Relaxed crystal structures

LiPmTe2 (R-3m), relaxed in HSE06:
{"group": "R-3m", "cell": {"a": 4.42, "c": 21.199}, "sites": [["Li", "3a", 0, 0, 0], ["Pm", "3b", 0, 0, 0.5], ["Te", "6c", 0, 0, 0.2534]]}

Li2PtO2 (Immm), relaxed in HSE06:
{"group": "Immm", "cell": {"a": 3.056, "b": 3.77, "c": 9.038}, "sites": [["Li", "4i", 0, 0, 0.3049], ["Pt", "2a", 0, 0, 0], ["O", "4j", 0.5, 0, 0.1489]]}

LiPmTe2 (P3m1), relaxed in HSE06:
{"group": "P3m1", "cell": {"a": 4.495, "c": 7.53}, "sites": [["Pm", "1a", 0, 0, 0], ["Te", "1b", "1/3", "2/3", 0.2242], ["Te", "1c", "2/3", "1/3", 0.7451], ["Li", "1b", "1/3", "2/3", 0.5888]]}
